Relaxed structures: P63/mcm Zr5Al3C(10-10) on P63/mmc MnSb(10-10)

1 cell of Zr5Al3C(10-10) on 2 of MnSb(10-10), with [0001] along [0001]; the film is strained by +2.6% and −0.6% in the plane and −0.7% along its normal. The learned potential PET-MAD placed the film on the substrate, for up to three pairs of terminations. DFT then relaxed up to 6 Å on each side of the interface, with the rest of the substrate held and the rest of the film rigid, and the same atoms of each slab alone.

The interface (12 Al, 4 C, 16 Mn, 16 Sb and 20 Zr atoms), relaxed in r2SCAN+rVV10:
68
Lattice="0 5.7632 0 -8.2493 0 0 0 0 40.32" pbc="T T F"
Sb -4.125 1.441 6.625
Sb 0 1.441 6.625
Mn -6.187 0 7.816
Mn -2.062 0 7.816
Mn -6.187 2.882 7.816
Mn -2.062 2.882 7.816
Sb -4.125 4.322 9.007
Sb 0 4.322 9.007
Sb -6.187 1.441 10.197
Sb -2.062 1.441 10.197
Mn -4.125 0 11.388
Mn 0 0 11.388
Mn -4.125 2.882 11.388
Mn 0 2.882 11.388
Sb -6.187 4.322 12.579
Sb -2.062 4.322 12.579
Sb -4.125 1.441 13.769
Sb 0 1.441 13.769
Mn -2.028 2.912 14.938
Mn -2.021 5.733 14.925
Mn -6.231 2.89 14.983
Mn -6.242 5.759 14.979
Sb -4.125 4.346 16.07
Sb -0.004 4.314 16.355
Sb -1.931 1.421 17.234
Sb -6.308 1.442 17.338
Mn -4.104 2.827 18.316
Mn -4.15 0.084 18.367
Mn -8.238 0.008 18.984
Mn -8.223 2.77 19.035
Sb -5.938 4.301 19.635
Al -2.289 1.371 19.822
Al -6.566 1.336 20.832
Sb -1.592 4.277 20.78
Zr -4.1 2.795 21.428
Zr -4.094 5.712 21.592
Zr -0.816 1.383 22.25
Zr -7.261 4.247 22.29
Zr -6.316 1.351 23.784
Al -3.246 1.492 23.824
C -8.176 2.817 23.823
Al -4.854 4.143 23.836
Zr -1.777 4.278 23.815
C -8.179 5.695 23.824
Zr -0.838 1.386 25.414
Zr -7.254 4.245 25.426
Zr -4.038 5.703 26.098
Zr -4.04 2.819 26.275
Al -6.504 1.31 26.689
Al -1.581 4.325 26.687
Al -2.377 1.311 28.07
Al -5.702 4.328 28.073
Zr -8.164 2.822 28.485
Zr -8.165 5.702 28.661
Zr -4.959 1.389 29.335
Zr -3.12 4.25 29.336
Zr -2.194 1.358 30.939
Al -7.374 1.535 30.93
C -4.041 2.821 30.921
Al -0.71 4.104 30.929
Zr -5.892 4.279 30.942
C -4.042 5.701 30.913
Zr -4.968 1.388 32.475
Zr -3.11 4.254 32.475
Zr -8.164 5.7 33.124
Zr -8.163 2.822 33.37
Al -2.374 1.318 33.799
Al -5.704 4.332 33.8

The strained slab of P63/mcm Zr5Al3C(10-10) alone (12 Al, 4 C and 20 Zr atoms), relaxed in r2SCAN+rVV10:
36
Lattice="0 5.7632 0 -8.2493 0 0 0 0 25.92" pbc="T T F"
Al -6.66 1.372 6.516
Al -1.769 4.387 6.516
Zr -4.222 2.89 6.89
Zr -4.209 0.006 7.199
Zr -1.011 1.458 7.833
Zr -7.417 4.319 7.834
C -0.09 0.007 9.386
Zr -6.496 1.41 9.396
Al -3.415 1.611 9.393
C -0.09 2.888 9.384
Al -5.015 4.169 9.395
Zr -1.933 4.368 9.396
Zr -1.003 1.464 10.992
Zr -7.428 4.312 10.993
Zr -4.213 0.009 11.679
Zr -4.215 2.888 11.856
Al -6.678 1.379 12.27
Al -1.755 4.395 12.268
Al -2.551 1.381 13.651
Al -5.876 4.397 13.654
Zr -0.089 2.892 14.066
Zr -0.09 0.008 14.242
Zr -5.133 1.458 14.916
Zr -3.294 4.319 14.917
C -4.216 0.007 16.494
Zr -2.369 1.427 16.52
Al -7.549 1.604 16.511
C -4.216 2.89 16.502
Al -0.884 4.173 16.51
Zr -6.066 4.348 16.523
Zr -5.143 1.458 18.056
Zr -3.284 4.323 18.056
Zr -0.089 0.006 18.705
Zr -0.088 2.892 18.952
Al -2.548 1.387 19.38
Al -5.878 4.401 19.381
